Relaxed structures: Fm-3m InTe(100) on P42/mnm ZnF2(100)

3 cells of InTe(100) on 4 of ZnF2(100), with [001] along [001]; the film is strained by +1.1% and +0.8% in the plane and −0.3% along its normal. The learned potential PET-MAD placed the film on the substrate, for up to three pairs of terminations. DFT then relaxed up to 6 Å on each side of the interface, with the rest of the substrate held and the rest of the film rigid, and the same atoms of each slab alone.

The interface (64 F, 12 In, 12 Te and 32 Zn atoms), relaxed in r2SCAN+rVV10:
120
Lattice="-6.264 0 0 -3.132 -9.3659 0 0 0 44.8" pbc="T T F"
F -6.267 -7.641 7.153
F -3.135 -7.641 7.153
F -6.267 -2.958 7.153
F -3.135 -2.958 7.153
Zn -7.832 -7.06 8.127
Zn -4.7 -7.06 8.127
Zn -4.7 -2.377 8.127
Zn -1.568 -2.377 8.127
F -6.265 -5.996 9.003
F -3.133 -5.996 9.003
F -6.265 -1.313 9.003
F -3.133 -1.313 9.003
F -7.829 -8.393 9.617
F -4.697 -8.393 9.617
F -4.697 -3.709 9.617
F -1.565 -3.709 9.617
Zn -6.263 -9.36 10.502
Zn -3.131 -9.36 10.502
Zn -6.263 -4.677 10.502
Zn -3.131 -4.677 10.502
F -7.829 -5.619 11.405
F -4.696 -5.619 11.405
F -4.696 -0.935 11.405
F -1.564 -0.935 11.405
F -6.264 -7.956 11.94
F -3.132 -7.956 11.94
F -6.264 -3.273 11.94
F -3.132 -3.273 11.94
Zn -7.83 -7.024 12.846
Zn -4.698 -7.024 12.846
Zn -4.698 -2.341 12.846
Zn -1.566 -2.341 12.846
F -6.264 -6.101 13.769
F -3.132 -6.101 13.769
F -6.264 -1.418 13.769
F -3.132 -1.418 13.769
F -7.83 -8.443 14.264
F -4.698 -8.443 14.264
F -4.698 -3.76 14.264
F -1.566 -3.76 14.264
Zn -6.264 -4.683 15.188
Zn -3.132 -4.683 15.188
Zn -3.132 0 15.188
Zn 0 0 15.188
F -7.83 -5.606 16.111
F -4.698 -5.606 16.111
F -4.698 -0.923 16.111
F -1.566 -0.923 16.111
F -6.264 -7.948 16.605
F -3.132 -7.948 16.605
F -6.264 -3.265 16.605
F -3.132 -3.265 16.605
Zn -7.83 -7.024 17.529
Zn -4.698 -7.024 17.529
Zn -4.698 -2.341 17.529
Zn -1.566 -2.341 17.529
F -6.264 -6.101 18.452
F -3.132 -6.101 18.452
F -6.264 -1.418 18.452
F -3.132 -1.418 18.452
F -7.83 -8.443 18.947
F -4.698 -8.443 18.947
F -4.698 -3.76 18.947
F -1.566 -3.76 18.947
Zn -6.264 -4.683 19.87
Zn -3.132 -4.683 19.87
Zn -3.132 0 19.87
Zn 0 0 19.87
F -7.83 -5.623 20.749
F -1.566 -0.955 20.749
F -4.698 -5.628 20.761
F -4.698 -0.936 20.789
F -6.271 -7.974 21.31
F -3.126 -7.974 21.31
F -6.247 -3.298 21.34
F -3.149 -3.298 21.339
Zn -7.83 -7.034 22.189
Zn -4.698 -7 22.207
Zn -1.567 -2.345 22.195
Zn -4.698 -2.312 22.258
F -6.295 -6.016 23.037
F -3.101 -6.016 23.037
F -6.297 -1.34 23.08
F -3.1 -1.34 23.082
F -4.698 -8.34 23.639
F -1.567 -3.641 23.738
F -7.831 -8.257 23.806
F -4.698 -3.587 23.803
Zn -6.27 -4.73 24.551
Zn -3.127 -4.732 24.553
Zn -6.254 -0.009 24.572
Zn -3.145 -0.008 24.575
F -4.699 -5.597 25.277
F -4.7 -0.907 25.339
F -7.829 -5.257 25.628
F -1.567 -0.363 25.64
Te -7.804 -8.373 28.016
Te -1.545 -2.317 28.136
Te -4.672 -5.31 28.29
In -4.675 -8.482 28.359
In -7.807 -5.351 28.41
In -4.678 -2.144 28.356
In -7.806 -8.445 31.215
In -1.542 -2.221 31.205
In -4.676 -5.325 31.268
Te -4.67 -8.461 31.372
Te -7.806 -5.328 31.422
Te -4.677 -2.201 31.373
Te -7.806 -8.45 34.434
Te -4.674 -5.328 34.434
Te -1.542 -2.206 34.434
In -4.675 -8.45 34.609
In -7.808 -5.328 34.609
In -4.675 -2.206 34.609
In -7.809 -8.451 37.444
In -4.677 -5.329 37.444
In -1.545 -2.207 37.444
Te -4.678 -8.45 37.706
Te -7.81 -5.328 37.706
Te -4.678 -2.206 37.706

The strained slab of Fm-3m InTe(100) alone (12 In and 12 Te atoms), relaxed in r2SCAN+rVV10:
24
Lattice="-6.264 0 0 -3.132 -9.3659 0 0 0 23.04" pbc="T T F"
Te -7.812 -8.452 6.725
Te -4.68 -5.33 6.725
Te -1.548 -2.208 6.725
In -4.68 -8.452 7.027
In -7.812 -5.33 7.027
In -4.68 -2.208 7.027
In -7.812 -8.451 9.813
In -4.68 -5.329 9.813
In -1.548 -2.207 9.813
Te -4.68 -8.45 9.996
Te -7.812 -5.329 9.996
Te -4.68 -2.207 9.996
Te -7.814 -8.447 13.05
Te -4.682 -5.325 13.05
Te -1.55 -2.203 13.05
In -4.683 -8.447 13.225
In -7.815 -5.325 13.225
In -4.683 -2.203 13.225
In -7.817 -8.448 16.061
In -4.685 -5.326 16.061
In -1.553 -2.204 16.061
Te -4.686 -8.447 16.322
Te -7.818 -5.325 16.322
Te -4.686 -2.203 16.322
